Relaxed structures: MgV2Ga4

In MgV2Ga4, one V atom in 8 was replaced by Zr, Mo or Ta. All runs used one cell of 28 atoms, in which the atoms and the lattice relaxed.

MgV2Ga4 (I4/mmm), relaxed in PBEsol:
{"group": "I4/mmm", "cell": {"a": 6.428, "c": 5.148}, "sites": [["Ga", "8h", 0.205, 0.205, 0.5], ["Mg", "2a", 0, 0, 0], ["V", "4d", 0, 0.5, 0.25]]}

MgV2Ga4 (I4/mmm), relaxed in r2SCAN+D3(BJ):
{"group": "I4/mmm", "cell": {"a": 6.415, "c": 5.141}, "sites": [["Ga", "8h", 0.2048, 0.2048, 0.5], ["Mg", "2a", 0, 0, 0], ["V", "4d", 0, 0.5, 0.25]]}

MgV2Ga4 (I4/mmm), relaxed in HSE06:
{"group": "I4/mmm", "cell": {"a": 6.473, "c": 5.158}, "sites": [["Ga", "8h", 0.2064, 0.2064, 0.5], ["Mg", "2a", 0, 0, 0], ["V", "4d", 0, 0.5, 0.25]]}

Zr substituting for V in MgV2Ga4 (I4/mmm), 1 in 8, spin-polarized, relaxed in r2SCAN (doubtful):
{"group": "I-42m", "cell": {"a": 9.221, "c": 10.768}, "sites": [["Ga", "16j", 0.0419, 0.2501, 0.6239], ["Ga", "16j", 0.0523, 0.2549, 0.1329], ["Mg", "8i", 0.2434, 0.2434, 0.887], ["V", "2b", 0, 0, 0.5], ["V", "4c", 0, 0.5, 0], ["V", "4d", 0, 0.5, 0.25], ["V", "4e", 0, 0, 0.2559], ["Zr", "2a", 0, 0, 0]]}

Zr substituting for V in MgV2Ga4 (I4/mmm), 1 in 8, spin-polarized, relaxed in PBEsol (doubtful):
{"group": "I-42m", "cell": {"a": 9.17, "c": 10.501}, "sites": [["Ga", "16j", 0.0409, 0.2503, 0.6235], ["Ga", "16j", 0.0509, 0.2559, 0.1328], ["Mg", "8i", 0.2435, 0.2435, 0.8809], ["V", "2b", 0, 0, 0.5], ["V", "4c", 0, 0.5, 0], ["V", "4d", 0, 0.5, 0.25], ["V", "4e", 0, 0, 0.2575], ["Zr", "2a", 0, 0, 0]]}

Mo substituting for V in MgV2Ga4 (I4/mmm), 1 in 8, spin-polarized, relaxed in r2SCAN (doubtful):
{"group": "I-42m", "cell": {"a": 9.17, "c": 10.586}, "sites": [["Ga", "16j", 0.0468, 0.2494, 0.6247], ["Ga", "16j", 0.049, 0.2509, 0.1267], ["Mg", "8i", 0.2481, 0.2481, 0.8788], ["Mo", "2a", 0, 0, 0], ["V", "2b", 0, 0, 0.5], ["V", "4c", 0, 0.5, 0], ["V", "4d", 0, 0.5, 0.25], ["V", "4e", 0, 0, 0.2503]]}

Mo substituting for V in MgV2Ga4 (I4/mmm), 1 in 8, spin-polarized, relaxed in PBEsol (doubtful):
{"group": "I-42m", "cell": {"a": 9.104, "c": 10.376}, "sites": [["Ga", "16j", 0.045, 0.2498, 0.6246], ["Ga", "16j", 0.0471, 0.2515, 0.127], ["Mg", "8i", 0.2485, 0.2485, 0.8766], ["Mo", "2a", 0, 0, 0], ["V", "2b", 0, 0, 0.5], ["V", "4c", 0, 0.5, 0], ["V", "4d", 0, 0.5, 0.25], ["V", "4e", 0, 0, 0.2524]]}

Ta substituting for V in MgV2Ga4 (I4/mmm), 1 in 8, spin-polarized, relaxed in r2SCAN (doubtful):
{"group": "I-42m", "cell": {"a": 9.183, "c": 10.661}, "sites": [["Ga", "16j", 0.044, 0.2495, 0.6248], ["Ga", "16j", 0.0494, 0.2526, 0.129], ["Mg", "8i", 0.2459, 0.2459, 0.8861], ["Ta", "2a", 0, 0, 0], ["V", "2b", 0, 0, 0.5], ["V", "4c", 0, 0.5, 0], ["V", "4d", 0, 0.5, 0.25], ["V", "4e", 0, 0, 0.2523]]}

Ta substituting for V in MgV2Ga4 (I4/mmm), 1 in 8, spin-polarized, relaxed in PBEsol (doubtful):
{"group": "I-42m", "cell": {"a": 9.132, "c": 10.426}, "sites": [["Ga", "16j", 0.0427, 0.2498, 0.6243], ["Ga", "16j", 0.0481, 0.2536, 0.129], ["Mg", "8i", 0.2461, 0.2461, 0.8795], ["Ta", "2a", 0, 0, 0], ["V", "2b", 0, 0, 0.5], ["V", "4c", 0, 0.5, 0], ["V", "4d", 0, 0.5, 0.25], ["V", "4e", 0, 0, 0.2537]]}

Ta substituting for V in MgV2Ga4 (I4/mmm), 1 in 8, spin-polarized, relaxed in r2SCAN+D3(BJ) (doubtful):
{"group": "I-42m", "cell": {"a": 9.127, "c": 10.58}, "sites": [["Ga", "16j", 0.0442, 0.2495, 0.6247], ["Ga", "16j", 0.0496, 0.2527, 0.129], ["Mg", "8i", 0.246, 0.246, 0.8848], ["Ta", "2a", 0, 0, 0], ["V", "2b", 0, 0, 0.5], ["V", "4c", 0, 0.5, 0], ["V", "4d", 0, 0.5, 0.25], ["V", "4e", 0, 0, 0.2525]]}
